Relaxed crystal structures

InTiNbO6 (P42nm), relaxed in r2SCAN:
{"group": "P4_2nm", "cell": {"a": 4.747, "c": 9.29}, "sites": [["In", "2a", 0, 0, 0], ["Ti", "2a", 0, 0, 0.3328], ["Nb", "2a", 0, 0, 0.6669], ["O", "4c", 0.3167, 0.3167, -0.0034], ["O", "4c", 0.2926, 0.2926, 0.3182], ["O", "4c", 0.2963, 0.2963, 0.6792]]}

KBaInWO6 (F-43m), relaxed in r2SCAN:
{"group": "F-43m", "cell": {"a": 8.171}, "sites": [["W", "4a", 0, 0, 0], ["In", "4b", 0.5, 0.5, 0.5], ["K", "4c", 0.25, 0.25, 0.25], ["Ba", "4d", 0.75, 0.75, 0.75], ["O", "24f", 0.2353, 0, 0]]}

KBaInMoO6 (F-43m), relaxed in r2SCAN:
{"group": "F-43m", "cell": {"a": 8.163}, "sites": [["Mo", "4a", 0, 0, 0], ["In", "4b", 0.5, 0.5, 0.5], ["K", "4c", 0.25, 0.25, 0.25], ["Ba", "4d", 0.75, 0.75, 0.75], ["O", "24f", 0.2352, 0, 0]]}

KPbInMoO6 (R3), relaxed in r2SCAN:
{"group": "R3", "cell": {"a": 5.702, "c": 14.171}, "sites": [["Mo", "3a", 0, 0, 0.996], ["In", "3a", 0, 0, 0.494], ["K", "3a", 0, 0, 0.244], ["Pb", "3a", 0, 0, 0.7324], ["O", "9b", 0.2014, 0.3126, 0.0766], ["O", "9b", 0.8137, 0.6795, 0.9224]]}

BiInWO6 (Pna21), relaxed in r2SCAN:
{"group": "Pna2_1", "cell": {"a": 11.546, "b": 5.351, "c": 7.688}, "sites": [["Bi", "4a", 0.0369, 0.5597, 0.26], ["W", "4a", 0.1404, 0.0523, 1.0154], ["In", "4a", 0.1443, 0.0394, 0.5228], ["O", "4a", 0.982, 0.2476, 0.054], ["O", "4a", 0.971, 0.2238, 0.4847], ["O", "4a", 0.1998, 0.3579, 0.0875], ["O", "4a", 0.2277, 0.3894, 0.4564], ["O", "4a", 0.1405, 0.9366, 0.2521], ["O", "4a", 0.1177, 0.1743, 0.7811]]}

InGaMoO6 (P321), relaxed in r2SCAN:
{"group": "P321", "cell": {"a": 8.642, "c": 4.686}, "sites": [["In", "3e", 0.6312, 0, 0], ["Ga", "3f", 0.2963, 0, 0.5], ["Mo", "1a", 0, 0, 0], ["Mo", "2d", "1/3", "2/3", 0.5015], ["O", "6g", 0.0976, 0.8881, 0.7658], ["O", "6g", 0.4697, 0.5933, 0.7246], ["O", "6g", 0.229, 0.7776, 0.2778]]}

In2MoO6 (Pbcn), relaxed in r2SCAN:
{"group": "Pbcn", "cell": {"a": 4.797, "b": 17.433, "c": 5.203}, "sites": [["In", "4c", 0, 0.0585, 0.25], ["Mo", "4c", 0, 0.3889, 0.25], ["In", "4c", 0, 0.7286, 0.25], ["O", "8d", 0.282, 0.1277, 0.4504], ["O", "8d", 0.2515, 0.4593, 0.3917], ["O", "8d", 0.2819, 0.8049, 0.4177]]}

ScInMoO6 (Pbcn), relaxed in r2SCANh:
{"group": "Pbcn", "cell": {"a": 4.767, "b": 17.235, "c": 5.121}, "sites": [["Sc", "4c", 0, 0.0603, 0.25], ["Mo", "4c", 0, 0.3932, 0.25], ["In", "4c", 0, 0.7302, 0.25], ["O", "8d", 0.278, 0.1253, 0.4537], ["O", "8d", 0.2557, 0.4613, 0.3979], ["O", "8d", 0.2817, 0.8066, 0.4209]]}

ScInMoO6 (Pbcn), relaxed in r2SCAN:
{"group": "Pbcn", "cell": {"a": 4.775, "b": 17.298, "c": 5.137}, "sites": [["Sc", "4c", 0, 0.06, 0.25], ["Mo", "4c", 0, 0.3931, 0.25], ["In", "4c", 0, 0.7298, 0.25], ["O", "8d", 0.2774, 0.1252, 0.4528], ["O", "8d", 0.2561, 0.4615, 0.3983], ["O", "8d", 0.2807, 0.8066, 0.4209]]}

RbBaInMoO6 (F-43m), relaxed in r2SCANh:
{"group": "F-43m", "cell": {"a": 8.18}, "sites": [["Mo", "4a", 0, 0, 0], ["In", "4b", 0.5, 0.5, 0.5], ["Rb", "4c", 0.25, 0.25, 0.25], ["Ba", "4d", 0.75, 0.75, 0.75], ["O", "24f", 0.2342, 0, 0]]}

InAlMoO6 (Pbcn), relaxed in r2SCANh:
{"group": "Pbcn", "cell": {"a": 4.607, "b": 16.767, "c": 4.949}, "sites": [["In", "4c", 0, 0.0616, 0.25], ["Mo", "4c", 0, 0.3777, 0.25], ["Al", "4c", 0, 0.7263, 0.25], ["O", "8d", 0.294, 0.1391, 0.4284], ["O", "8d", 0.2526, 0.4554, 0.3848], ["O", "8d", 0.2668, 0.7932, 0.4242]]}

In2TiMoO8 (P2), relaxed in r2SCANh:
{"group": "P2", "cell": {"a": 4.778, "b": 5.732, "c": 5.052, "beta": 91.66}, "sites": [["Mo", "1a", 0, 0.17, 0], ["Ti", "1b", 0, 0.82, 0.5], ["In", "1c", 0.5, 0.6982, 0], ["In", "1d", 0.5, 0.3294, 0.5], ["O", "2e", 0.2097, 0.9054, 0.1901], ["O", "2e", 0.2156, 0.1082, 0.6987], ["O", "2e", 0.2509, 0.3751, 0.1408], ["O", "2e", 0.2588, 0.6221, 0.6512]]}

ScInMoO6 (Pnc2), relaxed in r2SCAN:
{"group": "Pnc2", "cell": {"a": 5.162, "b": 4.767, "c": 17.25}, "sites": [["Sc", "2a", 0, 0, 0.059], ["Mo", "2a", 0, 0, 0.3882], ["In", "2a", 0, 0, 0.7282], ["In", "2b", 0.5, 0, 0.9428], ["Mo", "2b", 0.5, 0, 0.6122], ["Sc", "2b", 0.5, 0, 0.2746], ["O", "4c", 0.1987, 0.2778, 0.1263], ["O", "4c", 0.3053, 0.7163, 0.8723], ["O", "4c", 0.1383, 0.2533, 0.4605], ["O", "4c", 0.3494, 0.7468, 0.5428], ["O", "4c", 0.1704, 0.283, 0.8047], ["O", "4c", 0.339, 0.7223, 0.1984]]}
